Relaxed structures from a DFT study of the reaction O-SiH(NMe2)2* + N2O → O-Si(NMe2)2(OH)* + N2 (oxidant's insertion; following O-H* + SiH(NMe2)3 → O-SiH(NMe2)2* + HNMe2; the grafted Si is bonded to one O of the surface) on α-cristobalite SiO2(101) with 4.9 single silanols per nm²

They can include metastable forms and reference structures, such as a clean host or a free molecule. Learned potentials proposed many of the starting structures, and made any amorphous part.

A slab (C4H28N4O65Si33), relaxed in r2SCAN+rVV10 with the first 40 atoms held:
134
Lattice="12.8567 0 0 -2.0524 12.6918 0 0 0 27.5" pbc="T T F"
H 7.08 2.814 6
H 3.353 5.987 6
H -0.375 9.16 6
H 8.755 12.333 6
H 1.73 0.184 6.474
H 10.859 3.357 6.474
H 7.132 6.53 6.474
H 3.405 9.703 6.474
O 5.86 1.102 7.332
O 2.133 4.275 7.332
O 11.262 7.448 7.332
O 7.535 10.621 7.332
Si 6.589 2.542 7.355
Si 2.862 5.715 7.355
Si -0.866 8.888 7.355
Si 8.264 12.061 7.355
Si 2.254 0.295 7.843
O 9.267 0.518 7.773
Si 11.383 3.467 7.843
O 5.539 3.691 7.773
Si 7.656 6.64 7.843
O 1.812 6.864 7.773
Si 3.929 9.813 7.843
O 10.941 10.037 7.773
O 0 2.816 7.898
O 9.129 5.989 7.898
O 5.402 9.162 7.898
O 1.675 12.335 7.898
Si 5.232 0.017 8.345
O 2.383 1.84 8.29
Si 1.505 3.19 8.345
O 11.512 5.013 8.29
Si 10.634 6.363 8.345
O 7.785 8.186 8.29
Si 6.907 9.536 8.345
O 4.058 11.358 8.29
O 7.806 2.577 8.414
O 4.078 5.75 8.414
O 0.351 8.923 8.414
O 9.481 12.096 8.414
Si 9.108 1.721 8.845
O 10.407 2.679 8.862
Si 5.376 4.889 8.855
O 6.678 5.845 8.864
Si 1.651 8.069 8.862
O 2.957 9.018 8.862
Si 10.777 11.238 8.851
O -0.775 12.191 8.864
O 5.276 0.656 9.821
O 1.527 3.828 9.826
O 10.654 7.003 9.825
O 6.913 10.157 9.833
O 8.939 1.137 10.34
O 5.177 4.292 10.345
O 10.546 10.672 10.346
O 1.461 7.558 10.387
Si 4.583 0.386 11.246
O 0.044 2.189 11.248
O 9.127 5.399 11.24
O 1.756 11.658 11.197
Si 0.854 3.593 11.267
Si 9.963 6.786 11.262
O 5.474 8.532 11.323
Si 6.259 9.949 11.29
O 3.55 1.593 11.549
O -0.143 4.817 11.598
O 8.979 8.02 11.59
O 5.259 11.179 11.596
Si 9.395 1.404 11.868
Si 5.63 4.499 11.888
Si 1.907 7.758 11.936
Si 11.048 10.882 11.87
O 7.11 3.911 12.149
O -0.338 10.26 12.051
O 10.848 0.781 12.188
O 9.522 2.979 12.188
O 5.719 6.066 12.245
O 3.373 7.137 12.184
O -1.682 12.451 12.241
O 5.727 0.412 12.392
Si 12.406 1.138 12.384
O 2.012 3.576 12.397
Si 8.651 4.326 12.363
O 11.116 6.767 12.398
Si 4.932 7.464 12.424
O 2.009 9.309 12.392
O 7.432 9.996 12.4
Si 1.18 10.702 12.386
Si 3.324 2.683 12.726
Si 5.039 12.3 12.739
O 8.315 0.663 12.813
O 4.593 3.683 12.835
Si -0.404 5.927 12.751
Si 8.744 9.123 12.757
O 0.844 6.948 12.855
O 10.018 10.114 12.853
O 8.881 4.976 13.841
O 1.277 11.545 13.762
O -0.201 1.801 13.857
O 5.151 8.048 13.921
H 3.153 0.919 14.07
O 3.001 1.879 14.109
H 0.716 1.772 14.166
H 9.781 4.909 14.187
O -0.74 5.183 14.162
H 6.059 8.232 14.195
O 8.397 8.379 14.162
O 4.884 11.573 14.161
H -0.392 4.293 14.287
H 8.739 7.488 14.293
H 1.971 11.39 14.498
H 5.835 1.506 14.588
H 3.403 9.25 15.032
O 9.708 1.945 15.244
N 9.946 0.792 15.319
H 6.966 2.553 15.449
N 8.12 12.384 15.388
C 6.199 1.782 15.578
H 1.728 9.354 15.598
Si 4.505 11.723 15.736
C 2.758 9.654 15.812
N 2.851 11.125 15.842
H 5.357 2.225 16.126
N 6.746 0.628 16.275
H 5.387 10.858 16.548
H 0.971 11.403 16.733
H 3.053 9.211 16.772
H 4.13 0.084 16.896
C 2.012 11.687 16.905
H 8.002 1.731 17.545
C 7.242 0.942 17.6
H 2.302 11.326 17.9
H 7.697 0.062 18.058
H 6.442 1.299 18.263

A slab (C4H28N4O65Si33), relaxed in r2SCAN+rVV10 with the first 40 atoms held:
134
Lattice="12.8567 0 0 -2.0524 12.6918 0 0 0 27.5" pbc="T T F"
H 7.08 2.814 6
H 3.353 5.987 6
H -0.375 9.16 6
H 8.755 12.333 6
H 1.73 0.184 6.474
H 10.859 3.357 6.474
H 7.132 6.53 6.474
H 3.405 9.703 6.474
O 5.86 1.102 7.332
O 2.133 4.275 7.332
O 11.262 7.448 7.332
O 7.535 10.621 7.332
Si 6.589 2.542 7.355
Si 2.862 5.715 7.355
Si -0.866 8.888 7.355
Si 8.264 12.061 7.355
Si 2.254 0.295 7.843
O 9.267 0.518 7.773
Si 11.383 3.467 7.843
O 5.539 3.691 7.773
Si 7.656 6.64 7.843
O 1.812 6.864 7.773
Si 3.929 9.813 7.843
O 10.941 10.037 7.773
O 0 2.816 7.898
O 9.129 5.989 7.898
O 5.402 9.162 7.898
O 1.675 12.335 7.898
Si 5.232 0.017 8.345
O 2.383 1.84 8.29
Si 1.505 3.19 8.345
O 11.512 5.013 8.29
Si 10.634 6.363 8.345
O 7.785 8.186 8.29
Si 6.907 9.536 8.345
O 4.058 11.358 8.29
O 7.806 2.577 8.414
O 4.078 5.75 8.414
O 0.351 8.923 8.414
O 9.481 12.096 8.414
Si 9.106 1.721 8.848
Si 10.777 11.238 8.85
O 10.408 2.677 8.863
Si 5.376 4.888 8.857
O 6.679 5.845 8.865
Si 1.651 8.069 8.862
O 2.958 9.017 8.862
O -0.775 12.192 8.865
O 5.283 0.65 9.824
O 1.527 3.836 9.822
O 10.649 7.003 9.825
O 6.924 10.151 9.833
O 8.92 1.151 10.345
O 5.182 4.293 10.349
O 10.548 10.671 10.344
O 1.454 7.561 10.387
O 0.061 2.183 11.239
O 9.149 5.374 11.237
O 1.766 11.65 11.196
Si 4.595 0.377 11.252
Si 0.86 3.592 11.264
Si 9.965 6.773 11.263
O 5.475 8.524 11.32
Si 6.26 9.94 11.285
O 3.559 1.584 11.547
O -0.144 4.808 11.604
O 8.969 7.995 11.604
O 5.264 11.177 11.571
Si 9.39 1.388 11.875
Si 5.631 4.495 11.894
Si 1.906 7.756 11.936
Si 11.054 10.879 11.867
O 10.854 0.767 12.135
O -0.333 10.258 12.052
O 9.517 2.958 12.234
O 7.115 3.913 12.158
O 3.37 7.128 12.17
O 5.716 6.061 12.257
O -1.682 12.445 12.252
O 5.733 0.396 12.404
Si 12.402 1.134 12.367
O 2.022 3.581 12.388
Si 8.658 4.318 12.372
O 11.12 6.766 12.396
Si 4.926 7.46 12.422
O 2.01 9.304 12.4
O 7.429 9.98 12.4
Si 1.185 10.7 12.388
Si 3.324 2.675 12.721
Si 5.045 12.275 12.738
O 8.321 0.64 12.823
O 4.598 3.671 12.839
Si -0.403 5.924 12.75
Si 8.743 9.114 12.756
O 10.018 10.108 12.845
O 0.847 6.942 12.856
O -0.231 1.796 13.845
O 8.891 4.988 13.842
O 1.272 11.554 13.758
O 5.124 8.049 13.919
H 3.091 0.901 14.042
O 2.974 1.866 14.094
O 4.901 11.496 14.134
H 0.68 1.761 14.171
H 9.805 4.97 14.159
O -0.751 5.187 14.163
H 6.02 8.271 14.199
O 8.426 8.397 14.183
H -0.384 4.307 14.304
H 8.73 7.49 14.302
H 1.978 11.44 14.487
H 6.704 2.284 14.837
H 3.398 9.334 15.029
O 8.489 11.846 14.963
H 5.192 1.395 15.057
N 9.608 11.773 15.328
C 6.079 1.76 15.574
H 1.73 9.46 15.612
N 10.678 11.706 15.671
Si 4.544 11.752 15.711
C 2.766 9.746 15.816
N 2.876 11.218 15.846
N 6.797 0.668 16.211
H 8.695 1.607 16.186
H 5.75 2.494 16.319
H 5.439 10.902 16.525
H 0.996 11.519 16.726
H 3.064 9.301 16.773
H 4.18 0.176 16.926
C 8.008 1.107 16.882
C 2.041 11.782 16.912
H 8.53 0.259 17.325
H 7.764 1.815 17.682
H 2.321 11.398 17.901

A slab (C4H28N4O65Si33), relaxed in r2SCAN+rVV10 with the first 40 atoms held:
134
Lattice="12.8567 0 0 -2.0524 12.6918 0 0 0 27.5" pbc="T T F"
H 7.08 2.814 6
H 3.353 5.987 6
H -0.375 9.16 6
H 8.755 12.333 6
H 1.73 0.184 6.474
H 10.859 3.357 6.474
H 7.132 6.53 6.474
H 3.405 9.703 6.474
O 5.86 1.102 7.332
O 2.133 4.275 7.332
O 11.262 7.448 7.332
O 7.535 10.621 7.332
Si 6.589 2.542 7.355
Si 2.862 5.715 7.355
Si -0.866 8.888 7.355
Si 8.264 12.061 7.355
Si 2.254 0.295 7.843
O 9.267 0.518 7.773
Si 11.383 3.467 7.843
O 5.539 3.691 7.773
Si 7.656 6.64 7.843
O 1.812 6.864 7.773
Si 3.929 9.813 7.843
O 10.941 10.037 7.773
O 0 2.816 7.898
O 9.129 5.989 7.898
O 5.402 9.162 7.898
O 1.675 12.335 7.898
Si 5.232 0.017 8.345
O 2.383 1.84 8.29
Si 1.505 3.19 8.345
O 11.512 5.013 8.29
Si 10.634 6.363 8.345
O 7.785 8.186 8.29
Si 6.907 9.536 8.345
O 4.058 11.358 8.29
O 7.806 2.577 8.414
O 4.078 5.75 8.414
O 0.351 8.923 8.414
O 9.481 12.096 8.414
Si 9.106 1.721 8.848
Si 10.778 11.238 8.846
O 10.407 2.677 8.864
Si 5.374 4.889 8.852
O 6.679 5.843 8.866
Si 1.652 8.069 8.858
O 2.958 9.019 8.862
O -0.775 12.191 8.865
O 5.299 0.661 9.818
O 1.517 3.82 9.832
O 10.641 6.986 9.836
O 6.933 10.158 9.832
O 8.928 1.147 10.346
O 5.146 4.297 10.339
O 10.554 10.649 10.332
O 1.472 7.548 10.377
Si 4.621 0.363 11.245
O 1.802 11.634 11.164
O 0.075 2.184 11.292
Si 0.887 3.586 11.297
O 9.198 5.338 11.294
Si 10.017 6.735 11.3
O 5.574 8.45 11.297
Si 6.306 9.894 11.289
O 3.585 1.554 11.571
O 5.265 11.078 11.632
O -0.098 4.808 11.661
O 8.998 7.935 11.678
Si -1.749 10.865 11.837
Si 9.419 1.342 11.875
Si 5.663 4.447 11.865
Si 1.969 7.745 11.909
O 7.141 3.82 12.016
O -0.284 10.222 11.991
O 10.88 0.703 12.114
O 3.435 7.1 12.108
O -1.621 12.43 12.2
O 9.533 2.899 12.287
O 5.786 6.004 12.279
Si 1.229 10.671 12.346
O 5.772 0.361 12.385
Si 12.424 1.092 12.378
O 2.073 3.553 12.395
Si 8.658 4.251 12.372
O 11.187 6.739 12.409
Si 4.987 7.404 12.394
O 2.089 9.297 12.357
O 7.487 9.949 12.393
Si 3.369 2.652 12.743
O 8.368 0.551 12.813
O 4.653 3.637 12.84
Si -0.316 5.939 12.808
Si 8.818 9.112 12.769
O 10.088 10.102 12.839
Si 5.063 12.226 12.75
O 0.926 6.967 12.862
O 1.295 11.508 13.727
O 12.571 1.667 13.89
O 8.843 4.823 13.882
O 5.159 8.016 13.89
H 3.159 0.898 14.08
O 3.071 1.864 14.137
H 8.643 5.748 14.058
H 0.604 1.875 14.198
H 6.055 8.217 14.182
O 8.573 8.374 14.21
O 4.892 11.524 14.186
O -0.443 5.299 14.286
H 11.691 4.684 14.439
H 1.974 11.341 14.469
H 5.978 1.473 14.569
H 8.749 8.904 14.991
H 3.402 9.183 15.023
N 8.236 11.762 15.18
N 10.058 0.169 15.275
O 9.819 1.315 15.376
H 7.151 2.432 15.48
H 1.708 9.285 15.525
C 6.314 1.731 15.573
C 2.729 9.58 15.783
N 2.828 11.049 15.834
Si 4.476 11.653 15.752
H 5.483 2.249 16.068
N 6.719 0.546 16.314
H 5.345 10.77 16.565
H 2.985 9.126 16.748
H 0.921 11.343 16.66
H 4.095 0.003 16.888
C 1.96 11.608 16.875
C 7.144 0.839 17.669
H 7.966 1.564 17.662
H 2.207 11.223 17.873
H 5.442 12.625 18.167
H 6.328 1.264 18.269

A slab (C4H28N4O65Si33), relaxed in r2SCAN+rVV10 with the first 40 atoms held:
134
Lattice="12.8567 0 0 -2.0524 12.6918 0 0 0 27.5" pbc="T T F"
H 7.08 2.814 6
H 3.353 5.987 6
H -0.375 9.16 6
H 8.755 12.333 6
H 1.73 0.184 6.474
H 10.859 3.357 6.474
H 7.132 6.53 6.474
H 3.405 9.703 6.474
O 5.86 1.102 7.332
O 2.133 4.275 7.332
O 11.262 7.448 7.332
O 7.535 10.621 7.332
Si 6.589 2.542 7.355
Si 2.862 5.715 7.355
Si -0.866 8.888 7.355
Si 8.264 12.061 7.355
Si 2.254 0.294 7.843
O 9.266 0.518 7.774
Si 11.383 3.467 7.843
O 5.539 3.691 7.774
Si 7.656 6.64 7.843
O 1.812 6.864 7.774
Si 3.929 9.813 7.843
O 10.942 10.037 7.774
O 0 2.816 7.898
O 9.129 5.989 7.898
O 5.402 9.162 7.898
O 1.675 12.335 7.898
Si 5.232 0.017 8.345
O 2.383 1.84 8.29
Si 1.505 3.19 8.345
O 11.512 5.013 8.29
Si 10.634 6.363 8.345
O 7.785 8.186 8.29
Si 6.907 9.536 8.345
O 4.058 11.358 8.29
O 7.806 2.577 8.414
O 4.078 5.75 8.414
O 0.351 8.923 8.414
O 9.48 12.096 8.414
Si 9.108 1.721 8.846
O 10.407 2.678 8.863
Si 5.376 4.889 8.855
O 6.678 5.846 8.865
Si 1.651 8.069 8.862
O 2.957 9.018 8.862
Si 10.776 11.238 8.851
O -0.775 12.191 8.865
O 5.277 0.656 9.821
O 1.526 3.828 9.826
O 10.654 7.005 9.824
O 6.913 10.159 9.832
O 8.939 1.137 10.341
O 5.178 4.292 10.346
O 10.544 10.671 10.345
O 1.462 7.558 10.387
Si 4.582 0.387 11.246
O 9.129 5.399 11.237
O 1.754 11.66 11.195
O 0.044 2.19 11.251
Si 0.854 3.594 11.268
Si 9.963 6.788 11.26
O 5.473 8.534 11.322
Si 6.259 9.95 11.29
O 3.551 1.595 11.548
O -0.142 4.819 11.6
O 8.977 8.02 11.589
O 5.26 11.181 11.598
Si 9.395 1.405 11.869
Si 5.632 4.5 11.888
Si 1.907 7.759 11.937
Si 11.048 10.881 11.87
O -0.338 10.26 12.05
O 10.848 0.781 12.188
O 9.522 2.98 12.189
O 7.112 3.913 12.151
O 5.72 6.068 12.244
O 3.373 7.138 12.187
O -1.683 12.45 12.24
O 5.726 0.412 12.392
Si 12.405 1.137 12.385
O 2.013 3.578 12.398
Si 8.654 4.328 12.362
O 11.116 6.77 12.396
Si 4.933 7.466 12.424
O 2.01 9.311 12.39
O 7.432 9.996 12.401
Si 1.179 10.703 12.384
Si 3.325 2.684 12.725
Si 5.039 12.302 12.74
O 8.314 0.667 12.814
O 4.595 3.684 12.835
Si -0.405 5.93 12.75
Si 8.743 9.122 12.756
O 0.844 6.95 12.856
O 10.018 10.112 12.853
O 8.887 4.981 13.838
O 1.276 11.546 13.76
O -0.201 1.796 13.859
O 5.156 8.049 13.92
H 3.155 0.921 14.071
O 3.002 1.881 14.108
H 0.717 1.769 14.167
H 9.791 4.921 14.178
O -0.746 5.19 14.162
H 6.065 8.23 14.193
O 8.395 8.377 14.161
O 4.884 11.578 14.164
H -0.387 4.307 14.3
H 8.737 7.486 14.291
H 1.97 11.388 14.495
H 5.852 1.512 14.579
H 3.419 9.249 15.026
N 9.941 0.773 15.317
O 9.709 1.929 15.267
N 8.11 12.362 15.361
H 6.973 2.554 15.459
C 6.201 1.785 15.575
H 1.737 9.342 15.572
Si 4.499 11.724 15.738
C 2.763 9.645 15.801
N 2.85 11.116 15.841
H 5.352 2.231 16.11
N 6.732 0.629 16.28
H 5.384 10.862 16.551
H 0.962 11.391 16.717
H 3.047 9.199 16.761
H 4.126 0.065 16.908
C 2.003 11.669 16.902
C 7.206 0.941 17.614
H 7.971 1.725 17.573
H 2.282 11.293 17.895
H 7.646 0.058 18.081
H 6.395 1.302 18.262

A slab (C4H28N2O64Si33), relaxed in r2SCAN+rVV10 with the first 40 atoms held:
131
Lattice="12.8567 0 0 -2.0524 12.6918 0 0 0 27.5" pbc="T T F"
H 7.08 2.814 6
H 3.353 5.987 6
H -0.375 9.16 6
H 8.755 12.333 6
H 1.73 0.184 6.474
H 10.859 3.357 6.474
H 7.132 6.53 6.474
H 3.405 9.703 6.474
O 5.86 1.102 7.332
O 2.133 4.275 7.332
O 11.262 7.448 7.332
O 7.535 10.621 7.332
Si 6.589 2.542 7.355
Si 2.862 5.715 7.355
Si -0.866 8.888 7.355
Si 8.264 12.061 7.355
Si 2.254 0.294 7.843
O 9.266 0.518 7.774
Si 11.383 3.467 7.843
O 5.539 3.691 7.774
Si 7.656 6.64 7.843
O 1.812 6.864 7.774
Si 3.929 9.813 7.843
O 10.942 10.037 7.774
O 0 2.816 7.898
O 9.129 5.989 7.898
O 5.402 9.162 7.898
O 1.675 12.335 7.898
Si 5.232 0.017 8.345
O 2.383 1.84 8.29
Si 1.505 3.19 8.345
O 11.512 5.013 8.29
Si 10.634 6.363 8.345
O 7.785 8.186 8.29
Si 6.907 9.536 8.345
O 4.058 11.358 8.29
O 7.806 2.577 8.414
O 4.078 5.75 8.414
O 0.351 8.923 8.414
O 9.48 12.096 8.414
Si 9.108 1.72 8.849
Si 10.778 11.239 8.846
O 10.408 2.677 8.863
Si 5.378 4.893 8.853
O 6.68 5.848 8.864
Si 1.648 8.066 8.852
O 2.953 9.018 8.866
O -0.773 12.19 8.865
O 5.265 0.631 9.835
O 1.55 3.829 9.826
O 10.645 6.998 9.828
O 6.922 10.167 9.831
O 8.941 1.131 10.342
O 10.557 10.66 10.335
O 5.186 4.327 10.354
O 1.426 7.506 10.351
O 0.126 2.131 11.22
Si 4.639 0.388 11.297
Si 0.892 3.556 11.268
O 9.219 5.347 11.286
Si 10.009 6.76 11.29
O 5.488 8.512 11.28
Si 6.294 9.918 11.292
O 1.81 11.658 11.312
O 3.612 1.591 11.621
O -0.139 4.745 11.616
O 9.004 7.968 11.651
O 5.276 11.119 11.661
Si 11.097 10.847 11.846
Si 9.449 1.355 11.864
Si 5.686 4.515 11.884
Si 1.943 7.656 11.877
O 3.42 7.029 12.021
O -0.296 10.18 11.99
O 10.917 0.728 12.103
O 7.153 3.88 12.091
O 9.56 2.92 12.23
O -1.599 12.407 12.235
O 5.799 6.073 12.296
O 2.064 9.208 12.335
O 5.81 0.426 12.408
Si 12.466 1.087 12.352
O 2.045 3.559 12.406
Si 8.69 4.274 12.384
O 11.198 6.761 12.385
Si 4.945 7.438 12.369
O 7.466 9.926 12.401
Si 1.22 10.587 12.367
O 8.404 0.588 12.824
Si 3.38 2.719 12.759
O 4.64 3.728 12.836
Si -0.363 5.874 12.758
O 0.925 6.853 12.843
Si 8.806 9.101 12.798
O 10.071 10.105 12.843
Si 5.088 12.272 12.782
O -0.175 1.76 13.824
O 1.346 11.313 13.822
O 8.812 4.878 13.883
O 5.15 8.029 13.87
H 4.869 8.932 14.052
H 0.727 1.714 14.169
O 3.072 2.006 14.192
H 9.696 5.077 14.212
O -0.705 5.164 14.18
O 4.905 11.573 14.222
H -0.399 4.259 14.306
O 8.675 8.473 14.28
H 3.586 1.216 14.398
H 7.912 7.915 14.457
H 1.199 10.778 14.605
H 7.345 11.149 14.714
H 7.346 2.014 14.864
H 5.748 2.735 15.101
H 8.378 12.492 15.213
C 6.535 2.145 15.582
C 7.654 11.747 15.569
Si 4.882 12.121 15.784
N 6.022 0.853 16.02
N 6.513 12.399 16.183
H 8.171 11.087 16.277
H 6.927 2.732 16.424
H 4.16 11.061 16.533
H 4.121 1.551 16.611
C 4.961 0.967 17.003
H 9.619 1.305 17.06
C 8.923 0.503 17.339
H 2.541 12.672 17.285
H 8.037 0.964 17.778
H 5.306 1.474 17.916
H 7.357 12.587 18.113

A slab (C4H28N2O64Si33), relaxed in r2SCAN+rVV10 with the first 40 atoms held:
131
Lattice="12.8567 0 0 -2.0524 12.6918 0 0 0 27.5" pbc="T T F"
H 7.08 2.814 6
H 3.353 5.987 6
H -0.375 9.16 6
H 8.755 12.333 6
H 1.73 0.184 6.474
H 10.859 3.357 6.474
H 7.132 6.53 6.474
H 3.405 9.703 6.474
O 5.86 1.102 7.332
O 2.133 4.275 7.332
O 11.262 7.448 7.332
O 7.535 10.621 7.332
Si 6.589 2.542 7.355
Si 2.862 5.715 7.355
Si -0.866 8.888 7.355
Si 8.264 12.061 7.355
Si 2.254 0.294 7.843
O 9.266 0.518 7.774
Si 11.383 3.467 7.843
O 5.539 3.691 7.774
Si 7.656 6.64 7.843
O 1.812 6.864 7.774
Si 3.929 9.813 7.843
O 10.942 10.037 7.774
O 0 2.816 7.898
O 9.129 5.989 7.898
O 5.402 9.162 7.898
O 1.675 12.335 7.898
Si 5.232 0.017 8.345
O 2.383 1.84 8.29
Si 1.505 3.19 8.345
O 11.512 5.013 8.29
Si 10.634 6.363 8.345
O 7.785 8.186 8.29
Si 6.907 9.536 8.345
O 4.058 11.358 8.29
O 7.806 2.577 8.414
O 4.078 5.75 8.414
O 0.351 8.923 8.414
O 9.48 12.096 8.414
Si 9.107 1.721 8.849
O 10.408 2.677 8.863
Si 5.376 4.888 8.855
O 6.678 5.846 8.865
Si 1.651 8.069 8.862
O 2.957 9.018 8.863
Si 10.776 11.238 8.851
O -0.775 12.19 8.865
O 5.281 0.655 9.821
O 1.532 3.83 9.825
O 10.658 7.002 9.825
O 6.906 10.162 9.833
O 8.93 1.149 10.348
O 5.182 4.288 10.345
O 10.538 10.673 10.344
O 1.463 7.551 10.384
Si 4.59 0.378 11.245
O 0.068 2.167 11.233
O 9.158 5.365 11.228
O 1.767 11.648 11.189
Si 0.864 3.578 11.265
Si 9.973 6.765 11.26
O 5.484 8.516 11.312
Si 6.261 9.937 11.292
O 3.554 1.581 11.549
O -0.141 4.794 11.605
O 8.973 7.984 11.597
O 5.256 11.154 11.631
Si 9.4 1.386 11.878
Si 5.639 4.489 11.887
Si 1.912 7.748 11.933
Si 11.051 10.869 11.867
O -0.334 10.245 12.027
O 7.122 3.905 12.146
O 10.862 0.765 12.152
O 9.525 2.956 12.236
O 5.726 6.055 12.248
O 3.38 7.13 12.181
O -1.677 12.433 12.257
O 5.734 0.408 12.39
Si 12.414 1.126 12.374
O 2.024 3.569 12.395
Si 8.664 4.314 12.364
O 11.126 6.754 12.395
Si 4.939 7.454 12.417
O 2.01 9.298 12.388
O 7.442 9.976 12.396
Si 1.181 10.691 12.373
Si 3.332 2.672 12.726
O 8.328 0.637 12.822
O 4.606 3.669 12.833
Si -0.396 5.911 12.75
Si 8.749 9.098 12.754
O 10.027 10.086 12.847
Si 5.038 12.292 12.759
O 0.854 6.931 12.852
O 1.269 11.533 13.749
O -0.2 1.814 13.835
O 8.89 4.995 13.832
O 5.165 8.044 13.911
H 3.159 0.91 14.069
O 3.011 1.87 14.109
H 0.711 1.774 14.158
H 9.8 4.968 14.157
O -0.737 5.175 14.165
H 6.075 8.217 14.186
O 8.403 8.366 14.167
O 4.856 11.595 14.194
H -0.393 4.283 14.289
H 8.715 7.462 14.284
H 1.945 11.342 14.499
H 5.917 1.521 14.573
H 3.434 9.193 14.991
H 1.737 9.23 15.498
C 6.169 1.769 15.604
H 6.98 2.508 15.581
C 2.748 9.557 15.756
N 2.795 11.028 15.826
Si 4.425 11.694 15.758
H 5.287 2.247 16.05
N 6.572 0.587 16.345
H 5.316 10.836 16.572
H 3.023 9.101 16.715
H 0.887 11.229 16.677
C 1.916 11.535 16.883
H 1.953 12.624 16.91
C 6.896 0.863 17.731
H 7.697 1.608 17.798
H 2.192 11.15 17.873
H 5.186 12.648 18.233
H 6.03 1.252 18.283

A slab (C4H28N2O65Si33), relaxed in r2SCAN+rVV10 with the first 40 atoms held:
132
Lattice="12.8567 0 0 -2.0524 12.6918 0 0 0 27.5" pbc="T T F"
H 7.08 2.814 6
H 3.353 5.987 6
H -0.375 9.16 6
H 8.755 12.333 6
H 1.73 0.184 6.474
H 10.859 3.357 6.474
H 7.132 6.53 6.474
H 3.405 9.703 6.474
O 5.86 1.102 7.332
O 2.133 4.275 7.332
O 11.262 7.448 7.332
O 7.535 10.621 7.332
Si 6.589 2.542 7.355
Si 2.862 5.715 7.355
Si -0.866 8.888 7.355
Si 8.264 12.061 7.355
Si 2.254 0.295 7.843
O 9.267 0.518 7.773
Si 11.383 3.467 7.843
O 5.539 3.691 7.773
Si 7.656 6.64 7.843
O 1.812 6.864 7.773
Si 3.929 9.813 7.843
O 10.941 10.037 7.773
O 0 2.816 7.898
O 9.129 5.989 7.898
O 5.402 9.162 7.898
O 1.675 12.335 7.898
Si 5.232 0.017 8.345
O 2.383 1.84 8.29
Si 1.505 3.19 8.345
O 11.512 5.013 8.29
Si 10.634 6.363 8.345
O 7.785 8.186 8.29
Si 6.907 9.536 8.345
O 4.058 11.358 8.29
O 7.806 2.577 8.414
O 4.078 5.75 8.414
O 0.351 8.923 8.414
O 9.481 12.096 8.414
Si 9.109 1.722 8.848
O 10.409 2.678 8.862
Si 5.377 4.892 8.856
O 6.679 5.848 8.863
Si 1.645 8.065 8.851
O 2.955 9.014 8.866
Si 10.778 11.238 8.851
O -0.773 12.19 8.864
O 5.262 0.63 9.836
O 1.542 3.835 9.821
O 10.679 7.013 9.816
O 6.914 10.138 9.846
O 1.403 7.501 10.344
O 10.553 10.672 10.346
O 8.94 1.158 10.35
O 5.191 4.329 10.361
O 0.135 2.124 11.22
O 9.186 5.354 11.193
Si 9.994 6.757 11.245
Si 4.614 0.371 11.288
Si 0.886 3.558 11.262
Si 6.288 9.926 11.318
O 1.783 11.644 11.281
O 5.477 8.523 11.353
O 3.586 1.576 11.613
O -0.161 4.738 11.606
O 8.985 7.969 11.575
O 5.304 11.161 11.657
Si 9.435 1.397 11.874
Si 5.664 4.52 11.901
Si 1.904 7.656 11.873
Si 11.074 10.847 11.869
O 3.374 7.011 12.018
O -0.313 10.207 12.019
O 10.899 0.771 12.127
O 7.146 3.926 12.131
O 9.554 2.966 12.24
Si 8.69 4.324 12.348
O 5.756 6.081 12.313
O 2.043 9.205 12.323
O -1.647 12.406 12.278
O 5.778 0.414 12.411
Si 12.454 1.107 12.369
O 2.047 3.583 12.388
O 11.146 6.739 12.38
Si 4.882 7.437 12.398
O 7.458 9.92 12.435
Si 1.211 10.596 12.386
Si -0.4 5.865 12.745
O 8.377 0.649 12.83
Si 3.359 2.706 12.751
O 4.632 3.699 12.842
O 0.876 6.855 12.835
Si 8.787 9.053 12.765
O 10.043 10.07 12.842
Si 5.086 12.308 12.782
O -0.174 1.812 13.824
O 8.912 5.041 13.8
O 1.359 11.28 13.847
O 4.845 8.041 13.906
H 9.817 5.01 14.142
H 0.732 1.774 14.162
O 3.005 1.98 14.169
O -0.761 5.141 14.159
H 8.654 7.319 14.167
O 8.569 8.281 14.175
O 4.939 11.661 14.231
H 3.343 1.086 14.3
H -0.43 4.245 14.29
H 5.572 8.546 14.311
H 1.926 10.783 14.477
H 3.462 9.128 14.737
H 5.587 0.819 15.3
O 3.229 9.896 15.287
H 7.253 11.328 15.452
Si 4.523 10.879 15.587
H 7.94 9.794 16.001
N 5.841 9.873 16.023
C 7.144 10.52 16.177
C 5.437 0.587 16.355
H 4.356 0.5 16.544
H 6.426 7.948 16.629
N 4.101 12.07 16.717
H 4.698 8.29 16.809
H 5.804 1.44 16.937
C 5.696 8.718 16.9
H 7.271 10.941 17.184
H 5.869 8.976 17.954
C 3.986 11.743 18.125
H 4.572 10.853 18.359
H 2.946 11.553 18.426
H 4.367 12.565 18.741
